Relaxed structures from a DFT study of these cases:
- dichlorobis(cyclopentadienyl)hafnium adsorbed on a full inhibitor layer of aniline (bound by aniline → C6H6N* + ½ H2; 1.9 per nm²) on bare Ru(0001)
- the reaction [C6H6N]* + HfCp2Cl2 → Cl* + [C6H6N]Hf(C5H5)2Cl* (HfCp2Cl2 = dichlorobis(cyclopentadienyl)hafnium) at a full inhibitor layer of aniline (bound by aniline → C6H6N* + ½ H2; 1.9 per nm²) on bare Ru(0001)
- the reaction HfCp2Cl2 → C10H9Cl2Hf* + H* (by C-H scission; HfCp2Cl2 = dichlorobis(cyclopentadienyl)hafnium) at a full inhibitor layer of aniline (bound by aniline → C6H6N* + ½ H2; 1.9 per nm²) on bare Ru(0001)
- dichlorobis(cyclopentadienyl)hafnium adsorbed on a full inhibitor layer of aniline (bound by aniline → C6H6N* + ½ H2; 1.9 per nm²), less one molecule per cell, on bare Ru(0001)
- the reaction HfCp2Cl2 → Hf(C5H5)2Cl* + Cl* (HfCp2Cl2 = dichlorobis(cyclopentadienyl)hafnium) at a full inhibitor layer of aniline (bound by aniline → C6H6N* + ½ H2; 1.9 per nm²), less one molecule per cell, on bare Ru(0001)

They can include metastable forms and reference structures, such as a clean host or a free molecule. Learned potentials proposed many of the starting structures, and made any amorphous part.

A slab (C28Cl2H28HfN3Ru100), relaxed in r2SCAN+rVV10 with the first 50 atoms held:
162
Lattice="13.485 0 0 -6.7425 11.6784 0 0 0 27.5" pbc="T T F"
Ru 0 1.557 6
Ru 2.697 1.557 6
Ru 5.394 1.557 6
Ru 8.091 1.557 6
Ru 10.788 1.557 6
Ru -1.349 3.893 6
Ru 1.348 3.893 6
Ru 4.045 3.893 6
Ru 6.742 3.893 6
Ru 9.439 3.893 6
Ru -2.697 6.229 6
Ru 0 6.229 6
Ru 2.697 6.229 6
Ru 5.394 6.229 6
Ru 8.091 6.229 6
Ru -4.046 8.564 6
Ru -1.349 8.564 6
Ru 1.348 8.564 6
Ru 4.045 8.564 6
Ru 6.742 8.564 6
Ru -5.394 10.9 6
Ru -2.697 10.9 6
Ru 0 10.9 6
Ru 2.697 10.9 6
Ru 5.394 10.9 6
Ru 1.348 0.779 8.126
Ru 4.045 0.779 8.126
Ru 6.742 0.779 8.126
Ru 9.439 0.779 8.126
Ru 12.136 0.779 8.126
Ru 0 3.114 8.126
Ru 2.697 3.114 8.126
Ru 5.394 3.114 8.126
Ru 8.091 3.114 8.126
Ru 10.788 3.114 8.126
Ru -1.349 5.45 8.126
Ru 1.348 5.45 8.126
Ru 4.045 5.45 8.126
Ru 6.742 5.45 8.126
Ru 9.439 5.45 8.126
Ru -2.697 7.786 8.126
Ru 0 7.786 8.126
Ru 2.697 7.786 8.126
Ru 5.394 7.786 8.126
Ru 8.091 7.786 8.126
Ru -4.046 10.121 8.126
Ru -1.349 10.121 8.126
Ru 1.348 10.121 8.126
Ru 4.045 10.121 8.126
Ru 6.742 10.121 8.126
Ru 2.698 1.562 10.245
Ru -1.352 3.892 10.228
Ru 1.35 3.898 10.247
Ru 4.049 3.89 10.243
Ru 6.742 3.884 10.246
Ru 9.436 3.901 10.231
Ru 5.395 6.226 10.223
Ru -1.347 8.562 10.245
Ru 4.042 8.569 10.25
Ru 6.749 8.561 10.244
Ru -2.688 10.905 10.23
Ru 2.7 10.905 10.241
Ru 5.397 1.549 10.263
Ru -0.004 1.553 10.25
Ru 8.101 1.561 10.261
Ru 10.79 1.559 10.262
Ru -2.704 6.234 10.259
Ru 0.002 6.216 10.269
Ru 2.695 6.231 10.265
Ru 8.083 6.231 10.273
Ru -4.043 8.561 10.262
Ru 1.34 8.565 10.257
Ru -5.388 10.9 10.252
Ru -0.001 10.9 10.265
Ru 5.401 10.897 10.259
Ru 12.192 0.745 12.295
Ru 1.35 0.765 12.301
Ru 4.051 0.823 12.348
Ru 6.761 0.833 12.295
Ru 9.426 0.766 12.319
Ru 0.036 3.072 12.333
Ru 2.711 3.118 12.271
Ru 5.42 3.096 12.297
Ru 8.095 3.085 12.278
Ru 10.765 3.119 12.349
Ru 4.044 5.432 12.327
Ru 6.769 5.401 12.323
Ru -1.36 5.482 12.321
Ru 9.446 5.45 12.288
Ru -2.686 7.775 12.294
Ru 0.018 7.805 12.282
Ru 2.668 7.795 12.287
Ru 5.39 7.817 12.307
Ru -4.058 10.114 12.316
Ru 1.372 10.111 12.319
Ru 6.723 10.149 12.279
Ru 4.045 10.15 12.306
Ru 1.358 5.471 12.36
Ru 8.1 7.78 12.351
Ru -1.318 10.115 12.358
C 2.724 0 14.323
Cl 2.706 10.854 14.324
C -1.034 2.469 14.409
C 0.011 4.728 14.45
C 5.492 4.812 14.436
C 4.276 6.948 14.416
C 6.763 6.958 14.439
C 5.509 7.686 14.445
C -2.779 9.561 14.368
C -4.035 10.248 14.442
C 3.957 0.731 14.519
C 11.134 3.048 14.487
C 0.142 3.283 14.463
C -2.47 4.467 14.477
C -1.311 5.322 14.48
N 1.154 5.466 14.502
C 4.247 5.517 14.485
C 6.745 5.511 14.471
N 7.929 7.66 14.491
C -1.519 10.268 14.524
H 1.789 0.527 14.559
H -2.779 8.5 14.634
H 12.545 1.415 14.682
H 5.499 3.748 14.69
H 0.927 6.435 14.731
H 8.689 7.028 14.747
H 3.363 7.482 14.689
C 5.161 0.007 14.787
H 10.064 4.897 14.79
H 3.341 5.039 14.84
H 7.627 5.009 14.85
H -4.908 9.716 14.801
H 3.903 1.748 14.881
H 10.335 2.447 14.894
H 1.068 2.888 14.869
H -1.398 6.318 14.905
H 5.522 8.69 14.855
H -0.699 9.735 14.997
H 8.018 2.716 15.103
H 7.083 0.162 15.177
N 6.204 0.642 15.4
C 8.159 2.648 16.179
H 9.38 0.797 16.383
H 3.885 2.954 16.556
C 8.87 1.627 16.848
H 3.474 0.3 16.944
H 6.977 4.365 16.963
C 7.588 3.496 17.156
Hf 6.464 1.303 17.406
C 4.201 2.366 17.405
C 3.973 0.977 17.619
C 8.769 1.863 18.241
Cl 0.417 10.807 18.189
C 7.981 3.012 18.434
C 4.875 2.872 18.534
H 5.179 3.896 18.679
C 4.514 0.638 18.871
H 9.187 1.24 19.015
H -2.204 11.329 19.3
C 5.098 1.799 19.431
H 7.713 3.447 19.385
H 5.612 1.856 20.379

A slab (C22Cl2H22HfN2Ru100), relaxed in r2SCAN+rVV10 with the first 50 atoms held:
149
Lattice="13.485 0 0 -6.7425 11.6784 0 0 0 25" pbc="T T F"
Ru 0 1.557 6
Ru 2.697 1.557 6
Ru 5.394 1.557 6
Ru 8.091 1.557 6
Ru 10.788 1.557 6
Ru -1.349 3.893 6
Ru 1.348 3.893 6
Ru 4.045 3.893 6
Ru 6.742 3.893 6
Ru 9.439 3.893 6
Ru -2.697 6.229 6
Ru 0 6.229 6
Ru 2.697 6.229 6
Ru 5.394 6.229 6
Ru 8.091 6.229 6
Ru -4.046 8.564 6
Ru -1.349 8.564 6
Ru 1.348 8.564 6
Ru 4.045 8.564 6
Ru 6.742 8.564 6
Ru -5.394 10.9 6
Ru -2.697 10.9 6
Ru 0 10.9 6
Ru 2.697 10.9 6
Ru 5.394 10.9 6
Ru 1.348 0.779 8.126
Ru 4.045 0.779 8.126
Ru 6.742 0.779 8.126
Ru 9.439 0.779 8.126
Ru 12.136 0.779 8.126
Ru 0 3.114 8.126
Ru 2.697 3.114 8.126
Ru 5.394 3.114 8.126
Ru 8.091 3.114 8.126
Ru 10.788 3.114 8.126
Ru -1.349 5.45 8.126
Ru 1.348 5.45 8.126
Ru 4.045 5.45 8.126
Ru 6.742 5.45 8.126
Ru 9.439 5.45 8.126
Ru -2.697 7.786 8.126
Ru 0 7.786 8.126
Ru 2.697 7.786 8.126
Ru 5.394 7.786 8.126
Ru 8.091 7.786 8.126
Ru -4.046 10.121 8.126
Ru -1.349 10.121 8.126
Ru 1.348 10.121 8.126
Ru 4.045 10.121 8.126
Ru 6.742 10.121 8.126
Ru 2.686 1.561 10.247
Ru -1.342 3.89 10.249
Ru 1.353 3.9 10.239
Ru 4.052 3.891 10.244
Ru 6.744 3.884 10.249
Ru 9.446 3.893 10.236
Ru 5.391 6.224 10.227
Ru -1.347 8.555 10.244
Ru 4.041 8.566 10.246
Ru -5.396 10.907 10.244
Ru -2.696 10.901 10.224
Ru 5.396 10.899 10.249
Ru 8.093 1.546 10.258
Ru -0.007 1.567 10.268
Ru 5.397 1.55 10.263
Ru 10.797 1.57 10.262
Ru -2.697 6.227 10.259
Ru 0.008 6.225 10.266
Ru 2.698 6.231 10.251
Ru 8.084 6.23 10.283
Ru -4.047 8.558 10.261
Ru 1.344 8.566 10.256
Ru 6.746 8.56 10.26
Ru -0.004 10.905 10.262
Ru 2.702 10.902 10.25
Ru 1.345 0.818 12.287
Ru 4.026 0.83 12.316
Ru 9.449 0.762 12.286
Ru 0.018 3.129 12.319
Ru 2.671 3.139 12.268
Ru 5.402 3.114 12.295
Ru 8.13 3.093 12.272
Ru 10.817 3.072 12.323
Ru 4.023 5.433 12.342
Ru 6.766 5.406 12.336
Ru 9.485 5.424 12.307
Ru -1.343 5.48 12.323
Ru 1.341 5.45 12.291
Ru -2.664 7.782 12.288
Ru 0.042 7.764 12.292
Ru 2.653 7.819 12.314
Ru 5.379 7.822 12.312
Ru -4.057 10.131 12.322
Ru -1.32 10.087 12.329
Ru 1.394 10.099 12.291
Ru 4.019 10.133 12.283
Ru 6.735 10.125 12.277
Ru 6.77 0.794 12.363
Ru 12.135 0.765 12.355
Ru 8.1 7.793 12.356
C 2.905 0.034 14.403
C 5.397 0.032 14.438
C 4.143 0.76 14.448
C 5.474 4.854 14.449
C 4.269 7.001 14.42
C 6.761 6.993 14.44
C 5.509 7.727 14.446
C -2.634 9.573 14.441
N 6.553 0.751 14.491
H 1.191 3.035 14.548
Cl -2.772 5.327 14.509
C 6.731 5.544 14.482
C 4.231 5.568 14.494
N 7.927 7.696 14.489
C -3.877 10.282 14.475
C -1.371 10.258 14.479
H 8.32 2.854 14.603
H 1.992 0.573 14.666
H 5.476 3.799 14.73
H 3.362 7.544 14.691
H -2.645 8.518 14.72
H 7.32 0.149 14.79
Cl 12.343 0.421 14.754
H 8.686 7.069 14.757
H -4.759 9.77 14.844
H 4.161 1.761 14.866
H 7.604 5.036 14.877
H 3.353 5.086 14.911
H 5.532 8.73 14.86
H -0.502 9.746 14.882
H 9.464 0.471 14.993
H -0.022 5.361 14.999
Hf 11.513 2.835 15.333
C 8.969 2.593 15.433
C 0.564 3.265 15.407
C 9.522 1.322 15.662
C -0.061 4.503 15.656
C 0.28 2.403 16.497
C 9.337 3.436 16.51
H 0.624 1.389 16.614
H 9.065 4.471 16.636
C 10.235 1.367 16.886
C -0.773 4.399 16.872
H 10.78 0.548 17.33
H -1.362 5.18 17.331
C 10.088 2.667 17.421
C -0.525 3.106 17.405
H -0.877 2.722 18.348
H 10.474 3.022 18.361

A slab (C22Cl2H22HfN2Ru100), relaxed in r2SCAN+rVV10 with the first 50 atoms held:
149
Lattice="13.485 0 0 -6.7425 11.6784 0 0 0 25" pbc="T T F"
Ru 0 1.557 6
Ru 2.697 1.557 6
Ru 5.394 1.557 6
Ru 8.091 1.557 6
Ru 10.788 1.557 6
Ru -1.349 3.893 6
Ru 1.348 3.893 6
Ru 4.045 3.893 6
Ru 6.742 3.893 6
Ru 9.439 3.893 6
Ru -2.697 6.229 6
Ru 0 6.229 6
Ru 2.697 6.229 6
Ru 5.394 6.229 6
Ru 8.091 6.229 6
Ru -4.046 8.564 6
Ru -1.349 8.564 6
Ru 1.348 8.564 6
Ru 4.045 8.564 6
Ru 6.742 8.564 6
Ru -5.394 10.9 6
Ru -2.697 10.9 6
Ru 0 10.9 6
Ru 2.697 10.9 6
Ru 5.394 10.9 6
Ru 1.348 0.779 8.126
Ru 4.045 0.779 8.126
Ru 6.742 0.779 8.126
Ru 9.439 0.779 8.126
Ru 12.136 0.779 8.126
Ru 0 3.114 8.126
Ru 2.697 3.114 8.126
Ru 5.394 3.114 8.126
Ru 8.091 3.114 8.126
Ru 10.788 3.114 8.126
Ru -1.349 5.45 8.126
Ru 1.348 5.45 8.126
Ru 4.045 5.45 8.126
Ru 6.742 5.45 8.126
Ru 9.439 5.45 8.126
Ru -2.697 7.786 8.126
Ru 0 7.786 8.126
Ru 2.697 7.786 8.126
Ru 5.394 7.786 8.126
Ru 8.091 7.786 8.126
Ru -4.046 10.121 8.126
Ru -1.349 10.121 8.126
Ru 1.348 10.121 8.126
Ru 4.045 10.121 8.126
Ru 6.742 10.121 8.126
Ru 8.087 1.549 10.247
Ru 0.002 1.563 10.247
Ru 1.342 3.895 10.233
Ru 9.44 3.905 10.242
Ru 5.39 6.233 10.232
Ru -1.345 8.548 10.234
Ru 4.047 8.571 10.24
Ru 6.745 8.565 10.245
Ru -2.693 10.9 10.227
Ru 5.394 10.896 10.246
Ru 2.688 1.561 10.257
Ru 5.393 1.552 10.261
Ru 10.798 1.56 10.255
Ru -1.344 3.888 10.259
Ru 4.044 3.885 10.271
Ru 6.731 3.886 10.254
Ru -2.7 6.227 10.26
Ru 0.013 6.222 10.254
Ru 2.711 6.228 10.257
Ru 8.084 6.232 10.263
Ru -4.038 8.564 10.261
Ru 1.352 8.564 10.255
Ru -5.389 10.901 10.257
Ru -0.001 10.903 10.256
Ru 2.704 10.905 10.256
Ru 1.32 0.794 12.287
Ru 4.045 0.8 12.323
Ru 6.771 0.771 12.336
Ru 9.459 0.774 12.301
Ru 12.168 0.754 12.303
Ru -0.019 3.086 12.324
Ru 5.403 3.105 12.298
Ru 8.109 3.109 12.276
Ru 10.778 3.117 12.326
Ru 6.769 5.426 12.314
Ru 1.353 5.459 12.281
Ru 4.054 5.453 12.336
Ru 9.464 5.465 12.278
Ru -2.679 7.763 12.291
Ru 0.066 7.779 12.269
Ru 2.675 7.819 12.302
Ru 5.38 7.842 12.347
Ru -4.037 10.126 12.318
Ru -1.304 10.057 12.339
Ru 1.392 10.087 12.281
Ru 6.72 10.146 12.275
Ru 4.045 10.152 12.287
Ru 2.647 3.13 12.358
Ru -1.318 5.438 12.371
Ru 8.126 7.786 12.35
H -1.417 6.332 13.966
Cl 9.352 2.413 14.265
C 4.353 0.683 14.443
C 5.416 4.961 14.441
C 6.873 6.985 14.446
C 4.396 7.209 14.438
C -2.497 9.508 14.439
C -1.156 11.604 14.437
C -3.64 11.675 14.423
N 6.743 0.637 14.458
C 6.733 5.54 14.464
C 4.242 5.776 14.48
N 8.081 7.608 14.49
C 5.686 7.819 14.478
C -3.728 10.246 14.467
C -1.221 10.159 14.496
H 7.537 0.044 14.702
H 11.316 0.519 14.666
H 2.239 0.581 14.702
H 5.322 3.915 14.735
C -1.03 5.522 14.701
H 8.812 6.927 14.703
H 3.538 7.816 14.726
H -2.539 8.451 14.709
H -6.349 11.529 14.695
H 4.406 1.68 14.862
Cl 2.307 3.179 14.913
H 7.553 4.952 14.866
H 3.343 5.366 14.917
H 1.117 6.077 14.872
H 5.806 8.823 14.87
H -0.356 9.617 14.865
H -4.607 9.753 14.868
Hf -0.21 3.131 15.023
C 0.241 5.628 15.326
C -0.069 0.525 15.403
C 12.053 0.888 15.373
H 10.527 4.7 15.472
C -1.913 4.914 15.646
C 0.528 1.138 16.525
C 11.801 1.731 16.48
C 0.152 5.072 16.621
H 10.843 2.149 16.744
H 1.564 1.066 16.817
C -1.191 4.679 16.827
C -0.467 1.869 17.2
H 0.96 4.988 17.333
H -1.591 4.242 17.727
H -0.321 2.421 18.115

A slab (C22Cl2H22HfN2Ru100), relaxed in r2SCAN+rVV10 with the first 50 atoms held:
149
Lattice="13.485 0 0 -6.7425 11.6784 0 0 0 25" pbc="T T F"
Ru 0 1.557 6
Ru 2.697 1.557 6
Ru 5.394 1.557 6
Ru 8.091 1.557 6
Ru 10.788 1.557 6
Ru -1.349 3.893 6
Ru 1.348 3.893 6
Ru 4.045 3.893 6
Ru 6.742 3.893 6
Ru 9.439 3.893 6
Ru -2.697 6.229 6
Ru 0 6.229 6
Ru 2.697 6.229 6
Ru 5.394 6.229 6
Ru 8.091 6.229 6
Ru -4.046 8.564 6
Ru -1.349 8.564 6
Ru 1.348 8.564 6
Ru 4.045 8.564 6
Ru 6.742 8.564 6
Ru -5.394 10.9 6
Ru -2.697 10.9 6
Ru 0 10.9 6
Ru 2.697 10.9 6
Ru 5.394 10.9 6
Ru 1.348 0.779 8.126
Ru 4.045 0.779 8.126
Ru 6.742 0.779 8.126
Ru 9.439 0.779 8.126
Ru 12.136 0.779 8.126
Ru 0 3.114 8.126
Ru 2.697 3.114 8.126
Ru 5.394 3.114 8.126
Ru 8.091 3.114 8.126
Ru 10.788 3.114 8.126
Ru -1.349 5.45 8.126
Ru 1.348 5.45 8.126
Ru 4.045 5.45 8.126
Ru 6.742 5.45 8.126
Ru 9.439 5.45 8.126
Ru -2.697 7.786 8.126
Ru 0 7.786 8.126
Ru 2.697 7.786 8.126
Ru 5.394 7.786 8.126
Ru 8.091 7.786 8.126
Ru -4.046 10.121 8.126
Ru -1.349 10.121 8.126
Ru 1.348 10.121 8.126
Ru 4.045 10.121 8.126
Ru 6.742 10.121 8.126
Ru 2.686 1.561 10.247
Ru -1.341 3.89 10.249
Ru 1.354 3.9 10.239
Ru 4.052 3.89 10.244
Ru 6.744 3.884 10.249
Ru 9.446 3.893 10.236
Ru 5.391 6.224 10.227
Ru -1.347 8.555 10.244
Ru 4.041 8.567 10.246
Ru -5.396 10.907 10.244
Ru -2.696 10.901 10.223
Ru 5.396 10.899 10.249
Ru 8.093 1.546 10.258
Ru -0.007 1.567 10.268
Ru 5.397 1.55 10.263
Ru 10.797 1.569 10.26
Ru -2.696 6.227 10.259
Ru 0.009 6.225 10.266
Ru 2.699 6.23 10.252
Ru 8.084 6.229 10.283
Ru -4.047 8.558 10.261
Ru 1.344 8.566 10.256
Ru 6.746 8.56 10.26
Ru -0.005 10.905 10.263
Ru 2.702 10.902 10.251
Ru 1.345 0.818 12.287
Ru 4.025 0.83 12.317
Ru 9.449 0.762 12.285
Ru 0.017 3.129 12.319
Ru 2.672 3.139 12.269
Ru 5.401 3.114 12.295
Ru 8.13 3.093 12.272
Ru 10.818 3.072 12.322
Ru 4.024 5.432 12.342
Ru 6.766 5.408 12.333
Ru 9.486 5.424 12.308
Ru -1.344 5.48 12.323
Ru 1.342 5.451 12.291
Ru -2.664 7.783 12.287
Ru 0.043 7.765 12.292
Ru 2.654 7.819 12.314
Ru 5.377 7.824 12.312
Ru -4.057 10.132 12.319
Ru -1.321 10.086 12.329
Ru 1.394 10.099 12.292
Ru 4.019 10.135 12.283
Ru 6.735 10.125 12.276
Ru 6.77 0.793 12.363
Ru 12.135 0.765 12.354
Ru 8.1 7.792 12.356
C 2.907 0.036 14.405
C 5.399 0.03 14.44
C 4.146 0.76 14.449
C 4.269 7.018 14.417
C 6.76 6.995 14.439
C 5.513 7.736 14.446
C -2.634 9.573 14.442
N 6.556 0.748 14.492
H 1.193 3.02 14.545
C 5.459 4.864 14.454
Cl -2.767 5.342 14.507
C 6.721 5.546 14.48
C 4.221 5.585 14.495
N 7.929 7.692 14.489
C -3.877 10.284 14.473
C -1.371 10.257 14.479
H 8.316 2.85 14.596
H 1.994 0.575 14.668
H 5.455 3.81 14.737
H 3.364 7.567 14.687
H -2.648 8.518 14.721
H 7.322 0.144 14.788
Cl 12.342 0.424 14.753
H 8.685 7.061 14.756
H -4.76 9.772 14.839
H 4.165 1.761 14.866
H 7.592 5.032 14.873
H 3.339 5.109 14.908
H 5.542 8.74 14.858
H -0.502 9.743 14.879
H 9.469 0.475 15
H -0.007 5.356 14.979
Hf 11.513 2.845 15.327
C 8.967 2.598 15.427
C 0.568 3.259 15.402
C -0.051 4.502 15.641
C 9.525 1.331 15.664
C 0.277 2.407 16.499
C 9.333 3.448 16.499
H 0.615 1.391 16.623
H 9.056 4.484 16.619
C 10.238 1.385 16.888
C -0.765 4.412 16.858
H 10.788 0.572 17.336
H -1.349 5.199 17.311
C 10.087 2.688 17.414
C -0.524 3.122 17.401
H -0.878 2.747 18.347
H 10.473 3.051 18.351

A slab (C22Cl2H22HfN2Ru100), relaxed in r2SCAN+rVV10 with the first 50 atoms held:
149
Lattice="13.485 0 0 -6.7425 11.6784 0 0 0 25" pbc="T T F"
Ru 0 1.557 6
Ru 2.697 1.557 6
Ru 5.394 1.557 6
Ru 8.091 1.557 6
Ru 10.788 1.557 6
Ru -1.349 3.893 6
Ru 1.348 3.893 6
Ru 4.045 3.893 6
Ru 6.742 3.893 6
Ru 9.439 3.893 6
Ru -2.697 6.229 6
Ru 0 6.229 6
Ru 2.697 6.229 6
Ru 5.394 6.229 6
Ru 8.091 6.229 6
Ru -4.046 8.564 6
Ru -1.349 8.564 6
Ru 1.348 8.564 6
Ru 4.045 8.564 6
Ru 6.742 8.564 6
Ru -5.394 10.9 6
Ru -2.697 10.9 6
Ru 0 10.9 6
Ru 2.697 10.9 6
Ru 5.394 10.9 6
Ru 1.348 0.779 8.126
Ru 4.045 0.779 8.126
Ru 6.742 0.779 8.126
Ru 9.439 0.779 8.126
Ru 12.136 0.779 8.126
Ru 0 3.114 8.126
Ru 2.697 3.114 8.126
Ru 5.394 3.114 8.126
Ru 8.091 3.114 8.126
Ru 10.788 3.114 8.126
Ru -1.349 5.45 8.126
Ru 1.348 5.45 8.126
Ru 4.045 5.45 8.126
Ru 6.742 5.45 8.126
Ru 9.439 5.45 8.126
Ru -2.697 7.786 8.126
Ru 0 7.786 8.126
Ru 2.697 7.786 8.126
Ru 5.394 7.786 8.126
Ru 8.091 7.786 8.126
Ru -4.046 10.121 8.126
Ru -1.349 10.121 8.126
Ru 1.348 10.121 8.126
Ru 4.045 10.121 8.126
Ru 6.742 10.121 8.126
Ru 8.098 1.545 10.24
Ru 2.686 1.559 10.248
Ru 1.338 3.898 10.216
Ru 4.054 3.893 10.245
Ru 6.737 3.884 10.245
Ru 9.439 3.893 10.245
Ru 2.703 6.236 10.247
Ru 5.389 6.229 10.225
Ru -1.342 8.562 10.247
Ru 4.041 8.562 10.249
Ru -5.39 10.902 10.249
Ru -2.694 10.902 10.228
Ru 5.395 10.899 10.248
Ru -0.009 1.571 10.262
Ru 5.398 1.551 10.256
Ru 10.806 1.554 10.274
Ru -1.34 3.876 10.278
Ru -2.701 6.219 10.254
Ru 0.007 6.223 10.252
Ru 8.082 6.233 10.266
Ru -4.04 8.561 10.282
Ru 1.352 8.566 10.261
Ru 6.744 8.559 10.263
Ru -0.006 10.902 10.26
Ru 2.701 10.903 10.254
Ru 9.446 0.731 12.276
Ru 1.355 0.826 12.286
Ru 4.028 0.838 12.336
Ru 2.66 3.142 12.258
Ru 5.404 3.115 12.289
Ru 8.073 3.098 12.256
Ru 1.363 5.427 12.272
Ru 4.033 5.437 12.34
Ru 6.775 5.408 12.343
Ru 9.439 5.439 12.272
Ru -1.322 5.455 12.321
Ru -2.682 7.741 12.293
Ru 0.036 7.759 12.306
Ru 2.676 7.815 12.306
Ru 5.38 7.822 12.33
Ru -4.043 10.14 12.326
Ru -1.329 10.106 12.319
Ru 1.397 10.108 12.29
Ru 4.016 10.139 12.287
Ru 6.734 10.124 12.273
Ru 12.162 0.748 12.367
Ru 6.783 0.787 12.359
Ru 0.014 3.128 12.364
Ru 10.78 3.118 12.378
Ru 8.112 7.792 12.355
H 9.532 3.347 13.804
Cl -1.082 6.868 14.341
C 5.456 0.047 14.448
C 2.966 0.208 14.381
C 5.576 4.867 14.433
C 4.372 7.019 14.439
C 6.861 7.001 14.45
N 6.647 0.705 14.496
C 4.248 0.847 14.46
C 4.33 5.583 14.479
C 6.832 5.552 14.493
C 5.61 7.74 14.463
N 8.025 7.706 14.493
C -2.723 9.688 14.501
C -1.413 10.278 14.481
C -3.91 10.46 14.485
H 2.088 0.796 14.628
H 2.435 2.896 14.612
H 7.396 0.06 14.75
C 10.256 3.1 14.669
H 5.574 3.812 14.715
H 8.793 7.081 14.743
H 3.469 7.559 14.727
Cl 12.866 0.275 14.787
H 1.2 5.273 14.803
H -2.809 8.652 14.799
H 10.039 0.9 14.929
H 4.338 1.845 14.874
H 7.699 5.037 14.897
H 3.48 5.104 14.949
H 5.64 8.744 14.872
H -0.581 9.707 14.883
H -4.826 10.018 14.861
Hf -0.824 2.77 14.995
C 10.277 1.863 15.364
C 1.703 3.167 15.365
H -2.776 5.173 15.38
C 1.059 4.423 15.46
C 10.649 4.118 15.599
C 1.259 2.362 16.435
H 1.559 1.347 16.642
C 0.228 4.4 16.596
C 10.734 2.1 16.669
C 10.913 3.495 16.826
H -0.38 5.224 16.934
C 0.343 3.12 17.197
H 10.904 1.348 17.426
H -2.25 3.988 17.73
H -0.156 2.782 18.092

A slab (C22Cl2H22HfN2Ru100), relaxed in r2SCAN+rVV10 with the first 50 atoms held:
149
Lattice="13.485 0 0 -6.7425 11.6784 0 0 0 25" pbc="T T F"
Ru 0 1.557 6
Ru 2.697 1.557 6
Ru 5.394 1.557 6
Ru 8.091 1.557 6
Ru 10.788 1.557 6
Ru -1.349 3.893 6
Ru 1.348 3.893 6
Ru 4.045 3.893 6
Ru 6.742 3.893 6
Ru 9.439 3.893 6
Ru -2.697 6.229 6
Ru 0 6.229 6
Ru 2.697 6.229 6
Ru 5.394 6.229 6
Ru 8.091 6.229 6
Ru -4.046 8.564 6
Ru -1.349 8.564 6
Ru 1.348 8.564 6
Ru 4.045 8.564 6
Ru 6.742 8.564 6
Ru -5.394 10.9 6
Ru -2.697 10.9 6
Ru 0 10.9 6
Ru 2.697 10.9 6
Ru 5.394 10.9 6
Ru 1.348 0.779 8.126
Ru 4.045 0.779 8.126
Ru 6.742 0.779 8.126
Ru 9.439 0.779 8.126
Ru 12.136 0.779 8.126
Ru 0 3.114 8.126
Ru 2.697 3.114 8.126
Ru 5.394 3.114 8.126
Ru 8.091 3.114 8.126
Ru 10.788 3.114 8.126
Ru -1.349 5.45 8.126
Ru 1.348 5.45 8.126
Ru 4.045 5.45 8.126
Ru 6.742 5.45 8.126
Ru 9.439 5.45 8.126
Ru -2.697 7.786 8.126
Ru 0 7.786 8.126
Ru 2.697 7.786 8.126
Ru 5.394 7.786 8.126
Ru 8.091 7.786 8.126
Ru -4.046 10.121 8.126
Ru -1.349 10.121 8.126
Ru 1.348 10.121 8.126
Ru 4.045 10.121 8.126
Ru 6.742 10.121 8.126
Ru -0.012 1.561 10.247
Ru 2.686 1.558 10.243
Ru 1.351 3.903 10.2
Ru 4.063 3.891 10.245
Ru 6.73 3.889 10.237
Ru 9.455 3.892 10.231
Ru 2.707 6.236 10.248
Ru 5.392 6.23 10.225
Ru -1.343 8.563 10.245
Ru -5.39 10.902 10.243
Ru -2.698 10.9 10.225
Ru 5.391 10.896 10.241
Ru 8.096 1.54 10.258
Ru 5.402 1.552 10.256
Ru 10.804 1.571 10.304
Ru -1.35 3.875 10.256
Ru -2.698 6.213 10.258
Ru 0.009 6.222 10.255
Ru 8.085 6.229 10.27
Ru -4.043 8.561 10.279
Ru 1.349 8.566 10.27
Ru 4.04 8.564 10.252
Ru 6.747 8.559 10.263
Ru -0.002 10.903 10.255
Ru 2.705 10.902 10.26
Ru 9.471 0.748 12.338
Ru 1.363 0.827 12.285
Ru 4.024 0.841 12.325
Ru 0.038 3.136 12.293
Ru 2.666 3.145 12.254
Ru 5.403 3.117 12.288
Ru 8.108 3.095 12.273
Ru -1.324 5.447 12.312
Ru 1.365 5.427 12.273
Ru 4.035 5.437 12.342
Ru 6.768 5.415 12.326
Ru 9.446 5.445 12.274
Ru -2.677 7.736 12.289
Ru 0.029 7.766 12.31
Ru 2.676 7.816 12.312
Ru 5.379 7.826 12.329
Ru -4.05 10.127 12.338
Ru -1.343 10.109 12.303
Ru 1.386 10.095 12.291
Ru 4.022 10.128 12.283
Ru 6.732 10.128 12.27
Ru 12.172 0.745 12.361
Ru 6.749 0.76 12.352
Ru 8.108 7.788 12.352
Ru 10.803 3.138 12.518
C 9.267 2.619 14.098
H 8.144 2.963 14.1
Cl -1.298 6.869 14.321
C 5.326 0.013 14.431
C 2.856 0.275 14.378
C 5.489 4.906 14.449
C 6.824 7.013 14.442
C 4.336 7.083 14.432
N 6.548 0.615 14.477
C 4.161 0.862 14.452
C 4.264 5.648 14.49
C 6.764 5.563 14.476
N 8.005 7.69 14.487
C 5.59 7.776 14.461
C -2.923 9.71 14.504
C -1.584 10.251 14.457
C -4.068 10.534 14.498
H 8.912 0.433 14.619
H 2.009 0.905 14.631
Hf -0.735 2.73 14.739
H 5.465 3.855 14.74
H 8.758 7.047 14.737
H 3.444 7.643 14.713
Cl 12.852 0.237 14.751
C 9.447 1.353 14.806
H 2.445 3.094 14.849
C 10.185 3.566 14.766
H 10.016 4.64 14.768
H -3.051 8.686 14.822
H 0.484 11.588 14.762
H 4.295 1.86 14.854
H 7.615 5.038 14.897
H 3.392 5.194 14.942
H 1.028 5.372 14.904
H 5.643 8.783 14.863
H -0.779 9.663 14.889
H -5.006 10.13 14.859
C 1.61 3.3 15.507
C 0.868 4.504 15.533
C 10.275 1.547 15.894
C 10.704 2.9 15.94
C 1.09 2.442 16.505
C -0.12 4.384 16.532
H 10.541 0.786 16.614
H 1.438 1.447 16.737
H 10.968 3.42 16.847
H -0.85 5.14 16.782
C 0.017 3.106 17.133
H -0.592 2.704 17.928
